Relaxed surfaces of CsNb3Sb5 (P6/mmm)

Miller indices refer to the conventional cell with roughly a = 5.8 Å, c = 9.3 Å. A slab's termination, or an adsorbate's site, needn't be the most stable one. Unless it was free, the lattice is the bulk crystal's, which may come from another functional.

A (20-23) slab (6 Cs, 18 Nb and 30 Sb atoms), relaxed in r2SCAN+rVV10 with the first 21 atoms held:
54
Lattice="5.7812 0 0 2.8906 23.6642 0 0 0 30.3324" pbc="T T F"
Sb 5.781 14.537 13.115
Cs 2.891 17.309 13.232
Sb 5.781 20.08 13.349
Sb 2.891 7.718 13.993
Nb 2.891 10.598 14.199
Sb 5.781 10.598 14.199
Nb 4.336 22.43 14.199
Nb 7.227 22.43 14.199
Sb 2.891 13.478 14.405
Sb 5.781 1.116 15.049
Cs 2.891 3.888 15.166
Sb 5.781 6.659 15.283
Sb 5.781 17.962 15.928
Nb 1.445 9.009 16.133
Nb 4.336 9.009 16.133
Sb 2.891 20.841 16.133
Nb 5.781 20.841 16.133
Sb 2.891 0.057 16.339
Sb 2.891 11.359 16.984
Cs 5.781 14.131 17.101
Sb 2.891 16.902 17.217
Sb 2.891 1.08 8.083
Sb 5.781 3.905 8.571
Nb 2.891 3.738 8.709
Sb 2.891 23.613 9.31
Cs 5.781 21.272 9.646
Sb 5.781 10.988 10.034
Sb 2.891 13.868 10.343
Nb 1.466 2.111 10.411
Nb 4.315 2.111 10.411
Nb 5.781 13.688 10.498
Cs 5.781 7.215 11.321
Sb 2.891 9.921 11.327
Sb 2.891 4.456 11.351
Sb 2.891 21.162 12.075
Nb 5.781 0.383 12.226
Sb 2.891 0.434 12.276
Nb 4.35 12.183 12.278
Nb 7.213 12.183 12.278
Sb 5.781 3.299 12.556
Nb 4.294 19.25 17.948
Nb 7.269 19.25 17.948
Sb 2.891 7.451 18.041
Sb 5.781 4.336 18.109
Nb 5.781 7.385 18.055
Sb 5.781 10.243 18.326
Cs 5.781 0.529 19.008
Sb 2.891 3.566 19.245
Sb 5.781 21.328 19.167
Nb 1.49 5.935 19.918
Nb 4.291 5.935 19.918
Sb 2.891 20.415 20.113
Sb 5.781 8.125 20.997
Sb 2.891 7.291 21.968

A (10-10) slab (6 Cs, 18 Nb and 30 Sb atoms), relaxed in r2SCAN+rVV10:
54
Lattice="5.7812 0 0 0 18.2865 0 0 0 31.4" pbc="T T F"
Sb 0 4.435 8.163
Cs 0 0.248 8.286
Nb 2.891 4.45 8.403
Sb 2.891 6.858 9.723
Sb 2.891 15.996 9.791
Sb 2.891 2.146 9.923
Sb 2.891 11.396 9.956
Nb 1.457 4.52 10.729
Nb 4.324 4.52 10.729
Nb 1.506 13.728 10.773
Nb 4.275 13.728 10.773
Sb 0 16.099 11.17
Sb 0 11.367 11.26
Sb 0 6.891 11.38
Sb 0 2.206 11.602
Cs 2.891 9.012 13.087
Nb 0 13.794 13.129
Nb 0 4.599 13.232
Sb 2.891 4.607 13.212
Sb 2.891 13.774 13.2
Cs 2.891 18.24 13.172
Sb 0 11.424 14.763
Sb 0 16.123 14.832
Sb 0 6.958 14.899
Sb 0 2.266 14.983
Nb 1.473 4.625 15.733
Nb 4.308 4.625 15.733
Nb 1.418 13.769 15.667
Nb 4.364 13.769 15.667
Sb 2.891 11.41 16.417
Sb 2.891 16.102 16.501
Sb 2.891 2.281 16.637
Sb 2.891 6.979 16.568
Sb 0 4.631 18.2
Cs 0 9.096 18.228
Sb 0 13.75 18.188
Nb 2.891 13.743 18.168
Nb 2.891 4.651 18.271
Cs 0 18.156 18.313
Sb 2.891 11.35 19.798
Sb 2.891 16.034 20.02
Sb 2.891 2.224 20.14
Sb 2.891 6.956 20.23
Nb 1.384 4.585 20.627
Nb 4.397 4.585 20.627
Nb 1.433 13.663 20.671
Nb 4.348 13.663 20.671
Sb 0 2.252 21.444
Sb 0 11.29 21.477
Sb 0 6.853 21.609
Sb 0 16.001 21.677
Nb 0 13.593 22.997
Cs 2.891 9.391 23.114
Sb 2.891 13.578 23.237
